Relaxed crystal structures

Au3Ti4N3 (R-3m), relaxed in r2SCAN:
{"group": "R-3m", "cell": {"a": 3.007, "c": 48.525}, "sites": [["N", "3a", 0, 0, 0], ["Ti", "6c", 0, 0, 0.3077], ["N", "6c", 0, 0, 0.3839], ["Ti", "6c", 0, 0, 0.0736], ["Au", "6c", 0, 0, 0.2151], ["Au", "3b", 0, 0, 0.5]]}

HgAu2Ti4N3 (R-3m), relaxed in r2SCAN:
{"group": "R-3m", "cell": {"a": 3.025, "c": 49.45}, "sites": [["N", "3a", 0, 0, 0], ["Ti", "6c", 0, 0, 0.3083], ["N", "6c", 0, 0, 0.3829], ["Ti", "6c", 0, 0, 0.0719], ["Au", "6c", 0, 0, 0.2177], ["Hg", "3b", 0, 0, 0.5]]}

Au4Ti5N4 (R-3m), relaxed in r2SCAN:
{"group": "R-3m", "cell": {"a": 3.008, "c": 62.609}, "sites": [["Ti", "3a", 0, 0, 0], ["N", "6c", 0, 0, 0.3141], ["Ti", "6c", 0, 0, 0.3724], ["N", "6c", 0, 0, 0.0588], ["Ti", "6c", 0, 0, 0.257], ["Au", "6c", 0, 0, 0.4442], ["Au", "6c", 0, 0, 0.1482]]}

Au4Ti5N4 (P-3m1), relaxed in r2SCAN:
{"group": "P-3m1", "cell": {"a": 2.988, "c": 21.099}, "sites": [["Ti", "1a", 0, 0, 0], ["N", "2d", "1/3", "2/3", 0.058], ["Ti", "2d", "2/3", "1/3", 0.1171], ["N", "2c", 0, 0, 0.1745], ["Ti", "2d", "1/3", "2/3", 0.2289], ["Au", "2c", 0, 0, 0.3323], ["Au", "2d", "2/3", "1/3", 0.4446]]}

Au4Ti5N4 (R-3m), relaxed in r2SCAN:
{"group": "R-3m", "cell": {"a": 2.997, "c": 125.994}, "sites": [["N", "3a", 0, 0, 0], ["Ti", "6c", 0, 0, 0.3433], ["N", "6c", 0, 0, 0.3138], ["Ti", "6c", 0, 0, 0.0284], ["Au", "6c", 0, 0, 0.379], ["Au", "6c", 0, 0, 0.2689], ["Au", "6c", 0, 0, 0.0829], ["Au", "6c", 0, 0, 0.435], ["Ti", "6c", 0, 0, 0.2145], ["N", "6c", 0, 0, 0.1277], ["Ti", "6c", 0, 0, 0.4707], ["N", "6c", 0, 0, 0.1861], ["Ti", "6c", 0, 0, 0.1572], ["N", "3b", 0, 0, 0.5]]}
